Relaxed structures: amorphous Si35Hf34La31 oxynitride with 29% N

A learned potential made each cell by melting and quenching, and DFT then relaxed it at 0 K.

A cell of the glass, with its volume free (Hf13La12N18O43Si13), relaxed in r2SCAN+rVV10:
99
Lattice="11.1395 0 0 0 11.1395 0 0 0 11.1395" pbc="T T T"
O 4.797 0.986 0.069
Hf 9.312 2.559 0.061
O 1.811 6.609 0.073
O 6.709 4.587 0.247
Hf 10.729 5.763 0.168
O 5.647 9.567 0.433
Si 9.049 8.579 0.75
O 1.041 3.392 1.007
N 10.516 1.247 1.118
La 1.263 10.388 1.074
La 3.494 3.079 1.245
N 9.371 4.532 1.224
Hf 6.426 1.512 1.25
Si 1.999 6.52 1.711
N 7.644 8.276 1.69
N 10.267 9.148 1.86
Si 6.372 9.409 1.856
O 8.223 2.248 1.997
Hf 9.092 11.063 2.021
Si 0.467 2.188 2.103
O 3.142 5.416 2.081
N 0.352 6.247 2.13
Hf 7.25 4.288 2.217
N 1.894 1.229 2.257
N 6.923 10.988 2.27
N 5.599 3.062 2.367
O 2.19 7.992 2.418
Hf 10.15 4.87 3.072
O 5.509 8.808 3.143
O 6.381 5.816 3.29
Hf 11.075 8.026 3.39
N 11.044 3.035 3.459
Hf 7.518 7.488 3.567
Si 2.72 1.224 3.75
O 3.92 0.122 3.775
N 9.691 0.276 3.831
O 3.186 2.789 3.849
N 9.43 6.825 3.905
O 1.01 9.781 3.878
La 4.28 4.828 4.098
N 8.492 4.183 4.191
La 3.292 9.011 4.286
O 7.867 9.423 4.307
Hf 9.191 2.179 4.429
La 6.208 11.047 4.741
O 1.99 5.303 4.795
O 1.752 0.938 5.042
Hf 11.12 10.997 5.216
O 7.389 1.717 5.266
O 3.923 6.876 5.571
O 1.42 7.734 5.558
O 10.05 9.002 5.62
La 1.256 3.241 5.774
Si 8.418 9.086 5.813
O 10.396 1.744 5.939
Si 2.357 6.431 5.886
O 7.492 7.68 5.913
La 8.706 5.655 6.161
O 4.701 9.563 6.418
La 6.114 3.156 6.534
O 3.902 3.548 6.493
O 7.829 10.172 6.845
O 5.029 0.939 6.948
O 10.612 4.537 7.121
O 6.588 5.386 7.159
O 0.167 10.583 7.198
O 2.162 5.918 7.396
La 5.523 7.506 7.518
Si 4.584 10.672 7.626
La 0.281 8.271 7.673
O 1.433 2.203 7.798
O 9.237 7.803 8.098
O 2.968 10.75 8.147
La 3.615 2.369 8.56
Hf 0.393 0.778 8.669
Si 10.412 4.774 8.709
O 5.897 3.242 8.826
O 2.592 8.16 8.759
N 8.792 5.259 9.062
N 5.422 10.36 9.061
La 7.906 10.915 9.134
O 0.275 6.04 9.202
O 4.616 5.967 9.217
O 9.765 1.263 9.339
Hf 2.618 6.001 9.385
Si 8.652 6.961 9.375
O 7.03 7.16 9.406
Si 2.479 9.669 9.371
Hf 6.492 5.023 9.488
O 0.866 10.009 9.582
N 10.804 3.716 10.01
N 2.586 4.033 10.054
O 1.542 1.551 10.303
Si 1.203 3.162 10.472
Si 4.733 10.522 10.638
O 7.6 1.593 10.731
N 9.494 7.337 10.83
N 3.163 9.993 10.828
O 8.738 9.992 11.085

A cell of the glass, with its volume free (Hf13La12N18O45Si14), relaxed in r2SCAN+rVV10:
102
Lattice="11.1605 0 0 0 11.1605 0 0 0 11.1605" pbc="T T T"
O 8.99 3.983 0.19
Hf 0.27 10.029 0.243
O 7.534 6.226 0.328
O 10.495 8.084 0.262
O 0.172 5.17 0.422
O 5.671 8.002 0.701
La 7.803 1.968 0.785
La 2.918 1.777 0.941
Si 4.731 4.462 0.904
O 2.545 7.075 0.925
O 7.099 10.738 1.026
O 5.634 3.096 1.083
O 0.745 2.31 1.425
N 3.143 4.123 1.445
O 10.153 10.536 1.676
O 1.681 9.855 1.875
O 5.099 5.53 2.122
N 4.347 10.02 2.234
La 10.559 4.087 2.366
Hf 2.852 5.857 2.483
La 9.178 8.569 2.557
O 9.526 1.891 2.787
Si 2.907 9.524 2.935
Hf 6.11 10.839 2.991
N 6.941 1.553 3.119
O 3.456 1.655 3.238
O 1.024 5.633 3.202
La 5.724 7.519 3.197
La 0.177 0.465 3.341
N 8.13 3.985 3.444
O 3.099 8.001 3.533
La 5.309 3.354 3.577
N 7.189 9.34 3.687
Si 8.279 2.339 3.767
O 8.215 6.71 3.781
O 10.801 9.003 4.085
O 2.483 10.544 4.254
Si 7.816 5.285 4.441
Si 3.46 0.74 4.57
O 3.421 5.145 4.554
O 6.177 5.327 4.697
O 0.21 3.421 4.754
N 4.987 0.116 4.97
Hf 1.364 4.966 5.109
O 8.662 2.048 5.35
O 5.317 7.641 5.545
O 10.747 0.863 5.56
O 2.806 1.614 5.762
O 5.892 2.625 5.828
O 8.528 5.061 5.916
Hf 10.79 8.648 6.022
O 9.259 10.151 5.951
Si 9.109 0.597 6.206
Si 5.744 1.014 6.231
Hf 4.725 5.796 6.234
N 0.263 6.453 6.181
La 7.219 8.988 6.206
La 3.478 9.051 6.257
O 7.269 0.383 6.447
Hf 0.063 2.508 6.714
N 1.755 4.063 6.977
N 3.208 6.931 7.017
O 1.102 9.547 6.975
Hf 9.696 5.888 7.32
N 9.257 7.947 7.317
La 7.613 3.195 7.365
O 6.393 5.429 7.429
O 5.454 9.659 7.526
Hf 3.092 2.489 7.611
N 4.91 1.157 7.744
N 9.425 1.284 7.746
O 10.181 3.913 7.85
Hf 1.666 6.046 7.784
N 1.286 1.534 8.076
N 4.282 4.465 8.143
Si 4.846 10.798 8.533
O 3.254 10.291 8.558
Hf 1.282 10.75 8.668
O 0.239 7.06 8.912
Si 5.729 5.25 8.996
Si 9.444 0.493 9.254
Hf 9.609 8.109 9.33
N 9.043 6.107 9.35
O 6.017 6.9 9.371
N 10.414 10.236 9.442
O 7.065 4.292 9.605
O 7.88 0.151 9.738
Si 3.444 4.463 9.652
O 2.097 5.419 9.726
O 2.862 2.931 9.815
N 5.365 10.565 10.118
La 0.236 3.202 10.216
O 1.569 8.825 10.274
O 9.829 1.564 10.427
O 7.642 8.75 10.351
N 4.744 5.057 10.514
Si 8.28 5.136 10.457
Si 6.925 10.314 10.623
O 1.59 0.257 10.656
Si 6.652 7.404 10.766
Hf 0.946 6.838 10.898
La 3.692 9.144 11.139

A cell of the glass, with its volume free (Hf13La12N18O43Si13), relaxed in r2SCAN+rVV10:
99
Lattice="11.1108 0 0 0 11.1108 0 0 0 11.1108" pbc="T T T"
O 0.718 3.236 0.122
N 6.821 9.081 0.11
O 9.527 0.287 0.329
Si 10.7 7.358 0.378
O 8.191 2.51 0.75
Si 2.182 8.63 0.661
N 0.487 8.836 0.709
O 0.796 0.67 0.801
N 2.885 4.533 0.774
O 5.442 0.813 0.938
Hf 10.192 2.318 1.077
O 5.104 5.791 1.156
O 3.089 9.852 1.207
O 2.534 7.177 1.319
Hf 6.306 2.434 1.424
O 10.272 6.708 1.827
N 9.141 9.17 1.815
Si 4.066 4.756 1.938
Hf 10.725 10.421 1.891
La 3.151 0.905 2.043
O 10.063 4.039 2.026
La 7.134 7.667 1.964
La 0.989 5.124 2.23
O 4.736 3.322 2.342
O 7.061 5.393 3.002
N 10.26 1.529 3.092
O 1.641 2.747 3.061
O 7.144 1.884 3.319
O 3.499 5.303 3.371
Hf 10.317 7.821 3.528
La 8.573 4.049 3.78
O 5.222 7.83 3.76
N 10.898 9.775 3.926
Si 0.325 2.396 3.99
O 7.324 9.273 4.034
N 4.62 1.072 4.123
N 0.734 6.613 4.287
N 2.579 10.432 4.401
La 8.651 11.083 4.37
O 8.902 6.954 4.515
Si 6.085 1.761 4.62
O 11.036 3.978 4.633
La 5.518 5.666 4.649
La 2.794 8 4.849
Si 6.075 8.703 4.873
La 3.191 2.867 5.133
N 5.967 3.318 5.234
Si 3.989 10.964 5.168
O 0.904 1.63 5.315
Si 0.512 5.429 5.524
Hf 0.808 10.635 5.467
O 6.831 0.769 5.715
N 5.049 9.728 5.666
O 7.858 4.905 6.04
O 6.639 7.598 6.022
O 1.965 4.891 6.127
O 9.949 10.99 6.421
Hf 8.747 6.744 6.511
O 1.362 9.029 6.504
O 3.822 0.576 6.683
Si 6.647 3.939 6.672
O 3.988 6.909 6.667
N 10.588 5.873 6.808
O 9.345 8.59 7.133
N 3.838 3.171 7.202
O 5.616 5.133 7.151
Hf 5.888 10.826 7.384
Hf 3.418 5.042 7.728
Si 9.284 10.172 7.725
O 7.213 2.96 7.766
Hf 5.588 7.215 7.905
La 0.478 8.052 8.338
N 7.776 10.738 8.264
O 7.622 6.766 8.397
O 5.332 9.116 8.38
O 1.646 0.908 8.585
Hf 3.427 1.82 8.58
O 1.947 6.3 8.575
La 0.042 4.263 8.805
O 5.204 0.804 8.969
N 10.331 10.098 9.088
N 2.473 3.933 9.316
La 7.776 1.855 9.524
O 10.146 2.107 9.532
N 4.707 6.036 9.547
O 9.16 4.94 9.558
Si 8.388 6.319 9.813
Hf 0.205 0.551 9.888
O 2.677 8.355 10.208
N 9.403 7.569 10.401
Hf 2.735 6.22 10.461
La 4.907 10.014 10.581
O 3.115 1.877 10.848
Si 5.703 5.307 10.763
O 0.593 6.226 10.814
Hf 8.7 9.567 10.828
Si 2.328 3.304 10.862
O 5.915 3.689 10.856
O 7.162 6.067 10.884

A cell of the glass, with its volume free (Hf13La12N18O45Si14), relaxed in r2SCAN+rVV10:
102
Lattice="11.0811 0 0 0 11.0811 0 0 0 11.0811" pbc="T T T"
O 3.041 6.074 0.094
O 5.212 8.371 0.139
O 10.734 8.408 0.212
Hf 3.909 1.829 0.32
O 8.464 0.714 0.549
O 9.525 5.978 0.5
O 5.323 0.48 0.741
Si 10.083 0.895 0.694
Si 9.399 7.613 0.659
O 7.659 3.401 0.872
La 1.325 9.847 0.992
O 10.61 2.451 1.055
Si 6.428 4.439 1.228
O 2.309 1.132 1.421
N 5.011 3.392 1.673
O 1.073 5.256 1.745
Si 2.431 6.185 1.662
N 2.367 7.837 1.959
O 10.765 0.188 2.086
O 8.933 7.906 2.19
La 6.268 7.679 2.271
La 6.862 1.478 2.353
Hf 0.877 1.831 2.639
N 6.836 5.443 2.605
La 9.473 5.199 2.696
O 3.421 5.414 2.771
O 6.844 10.037 3.014
Si 4.19 3.963 3.051
O 2.9 2.961 3.525
N 7.926 3.339 3.586
O 8.868 1.002 3.72
O 10.645 3.1 3.847
Hf 2.781 8.528 3.803
La 9.119 9.813 3.874
O 3.363 10.462 3.897
O 5.184 1.062 4.09
Si 6.855 4.537 4.072
N 4.749 8.195 4.13
O 10.854 6.196 4.219
Si 9.127 2.481 4.347
O 1.372 0.947 4.358
N 5.186 4.191 4.442
O 0.493 9.265 4.434
Hf 5.41 10.122 4.399
O 7.8 7.903 4.682
Hf 3.374 1.341 4.948
La 1.462 4.652 4.851
O 2.176 7.352 5.29
N 7.741 5.164 5.457
Hf 0.143 7.566 5.642
O 10.211 0.307 5.845
Si 7.867 6.868 5.92
Hf 0.941 10.726 5.99
N 8.902 2.603 6.053
O 2.126 2.812 6.332
O 7.891 11.054 6.319
O 4.616 2.118 6.406
O 5.782 9.793 6.37
O 3.008 10.828 6.428
Hf 4.946 4.132 6.521
O 3.273 5.447 6.598
La 4.397 7.757 6.7
Si 9.086 1.05 6.765
Si 8.094 3.989 6.774
N 9.351 7.165 6.76
N 0.555 5.789 6.851
O 6.534 6.882 6.916
O 0.498 9.058 7.092
Si 6.93 10.321 7.438
N 6.628 3.558 7.603
Si 2.045 5.896 7.672
Si 10.118 5.937 7.724
N 1.069 0.591 7.984
N 8.999 4.691 8.065
O 4.014 3.67 8.306
O 2.446 7.324 8.292
O 7.655 9.145 8.324
N 9.341 1.041 8.417
Hf 5.226 1.869 8.352
Hf 2.132 2.655 8.352
Hf 2.797 10.545 8.52
N 6.493 0.386 8.601
O 4.401 9.19 8.645
O 1.902 4.768 8.823
O 4.733 6.377 8.976
La 10.128 9.019 8.955
Si 10.91 1.086 9.054
La 7.194 6.564 9.226
O 10.515 6.622 9.158
N 3.475 1.159 9.306
O 0.281 2.686 9.319
La 7.978 2.778 9.758
Hf 3.697 7.855 10.038
Hf 4.334 4.674 10.122
O 2.247 9.353 10.073
O 5.502 2.779 10.163
N 10.909 0.171 10.491
La 0.418 4.71 10.635
La 6.636 10.14 10.551
O 2.789 3.404 10.735
O 8.224 8.176 10.735
N 6.111 5.375 10.958

A cell of the glass, with its volume free (Hf13La12N18O43Si13), relaxed in r2SCAN+rVV10:
99
Lattice="11.0862 0 0 0 11.0862 0 0 0 11.0862" pbc="T T T"
N 7.352 5.487 0.267
O 6.766 10.79 0.536
Hf 9.332 5.865 0.635
O 0.093 6.971 0.909
La 3.87 10.584 0.897
N 4.844 3.985 1.061
O 1.926 0.973 1.195
La 4.815 6.426 1.277
O 9.615 10.191 1.369
O 8.606 7.685 1.533
La 6.905 3.509 2.08
O 2.875 5.699 2.185
La 10.631 1.079 2.299
La 2.795 3.438 2.307
Si 9.32 8.966 2.323
O 5.535 1.412 2.481
O 9.205 4.894 2.522
O 3.037 8.584 2.488
O 0.38 3.552 2.585
O 5.375 9.456 2.579
Hf 6.962 10.955 2.793
La 1.382 7.097 3.029
N 8.314 1.452 3.195
O 6.197 5.777 3.353
O 10.398 8.391 3.398
O 8.118 9.344 3.378
Si 10.42 4.302 3.533
Si 4.042 9.335 3.56
N 3.43 10.932 3.657
La 8.259 6.883 4.097
O 4.612 3.735 4.234
O 0.638 0.049 4.258
Hf 4.761 1.392 4.358
N 2.607 2.129 4.539
N 10.798 5.643 4.467
Si 2.165 0.507 4.604
Si 8.322 2.378 4.62
O 9.909 3.077 4.578
N 7.214 3.682 4.63
Si 5.873 4.716 4.559
N 6.153 11.005 4.729
O 4.073 8.605 4.996
O 6.72 8.141 5.318
O 2.801 5.31 5.386
O 1.687 7.846 5.481
La 10.513 9.552 5.685
Si 6.648 9.789 5.8
O 5.812 5.481 6.023
Hf 3.042 3.415 6.095
Si 10.628 5.816 6.123
O 2.55 11.085 6.168
N 8.385 1.908 6.256
O 4.767 2.139 6.348
Si 2.322 6.541 6.293
O 9.666 7.195 6.348
N 8.226 9.991 6.4
Hf 2.881 9.176 6.693
Hf 10.296 2.74 6.808
O 1.158 3.151 6.834
Hf 5.635 7.417 6.876
O 0.94 6.032 7.033
O 5.429 9.548 6.969
N 9.777 4.72 7.068
La 6.722 3.352 7.179
O 10.552 0.492 7.272
N 3.511 7.148 7.368
O 0.875 9.339 7.548
Hf 8.509 0.341 7.664
La 3.978 0.765 8.245
O 3.387 3.474 8.168
Hf 8.777 6.431 8.174
N 7.02 7.419 8.33
O 6.71 0.858 8.558
O 3.289 9.541 8.643
O 9.741 2.511 8.745
O 7.924 4.721 8.796
La 1.159 4.492 9.045
Hf 0.232 10.57 8.995
O 9.257 10.345 9.296
O 1.714 0.772 9.541
O 6.026 3.436 9.547
Hf 3.295 7.568 9.472
O 1.404 6.884 9.722
N 9.687 7.185 9.869
O 3.867 5.714 10.036
Si 7.313 4.253 10.218
Hf 4.089 3.639 10.318
N 4.523 1.335 10.427
Si 9.704 2.759 10.382
La 7.796 8.871 10.363
O 0.559 9.198 10.449
Hf 6.503 1.325 10.458
Si 0.154 7.635 10.487
O 10.21 4.344 10.622
N 2.112 3.25 10.816
Si 1.393 1.721 10.902
N 8.057 2.791 10.911
O 4.377 8.37 10.919
N 10.774 1.653 11.038

A cell of the glass, with its volume free (Hf13La11N17O43Si13), relaxed in r2SCAN+rVV10:
97
Lattice="11.0627 0 0 0 11.0627 0 0 0 11.0627" pbc="T T T"
O 6.92 7.768 0.014
La 10.32 1.02 0.091
O 8.145 10.089 0.122
Hf 3.194 1.099 0.219
Si 5.08 4.682 0.176
Si 10.691 6.734 0.337
Si 8.353 8.404 0.449
O 8.226 2.318 0.727
O 9.651 5.5 0.843
O 4.999 3.299 1.045
Hf 0.746 4.183 1.017
O 4.728 6.068 0.953
O 1.431 0.726 1.237
La 6.409 1.064 1.3
La 2.571 7.168 1.3
O 10.715 2.601 1.75
O 0.059 7.367 1.799
O 4.269 8.855 1.953
O 2.604 4.498 2.129
N 8.443 7.997 2.069
O 10.454 10.821 2.228
N 3.934 1.104 2.316
La 6.094 7.291 2.503
Si 0.876 0.258 2.681
O 7.708 5.424 2.809
Hf 4.027 3.074 2.96
Hf 9.63 6.362 3.027
N 0.138 4.808 3.053
Hf 3.911 10.278 3.188
O 1.854 10.142 3.283
La 8.797 9.832 3.487
O 6.108 10.52 3.483
O 2.324 7.071 3.567
Hf 10.439 2.941 3.705
O 0.725 1.37 3.873
N 8.497 2.513 4.139
Hf 1.94 5.2 4.092
N 5.691 3.165 4.207
Hf 7.463 4.316 4.398
O 4.942 6.33 4.381
O 9.848 7.902 4.427
N 3.007 3.448 4.743
O 6.987 8.59 4.915
N 9.265 5.306 5.007
La 1.064 8.438 5.02
Si 5.974 9.873 5.041
N 4.288 9.532 5.199
N 9.045 10.755 5.625
Hf 7.875 1.312 5.706
O 0.042 3.369 5.701
N 0.911 5.994 5.702
Si 10.667 4.975 5.905
Si 5.243 6.185 5.945
Hf 4.691 3.293 5.983
O 6.771 5.565 6.045
La 1.793 1.637 6.125
O 6.332 11.015 6.122
La 8.492 7.318 6.299
O 0.858 10.512 6.304
O 2.614 7.776 6.62
O 3.932 1.631 6.694
Si 3.923 8.71 6.671
O 4.308 5.14 6.78
O 5.217 7.587 6.874
Hf 10.262 0.069 7.225
O 6.524 2.472 7.21
N 9.096 1.893 7.253
O 10.417 5.073 7.547
O 10.252 7.838 7.755
La 1.476 6.264 8.111
N 3.799 9.523 8.15
O 0.41 1.492 8.191
Si 7.782 2.296 8.32
La 5.162 0.496 8.368
Hf 10.428 3.238 8.376
O 1.822 3.909 8.482
O 6.904 9.395 8.836
N 8.42 3.669 9.007
N 9.627 10.204 9.002
Si 10.411 8.69 9.13
O 1.021 8.791 9.126
N 7.446 0.962 9.339
O 3.723 2.111 9.441
Si 2.594 9.334 9.358
La 5.413 7.672 9.475
Si 7.969 10.441 9.487
Si 2.872 3.472 9.629
O 3.962 4.674 9.986
O 3.216 8.052 10.185
O 2.395 10.694 10.182
O 10.546 3.344 10.416
N 9.761 7.918 10.539
O 6.594 4.847 10.711
N 0.962 5.921 10.783
O 4.995 0.286 10.888
O 2.126 2.985 11.031
Hf 8.451 4.059 10.951
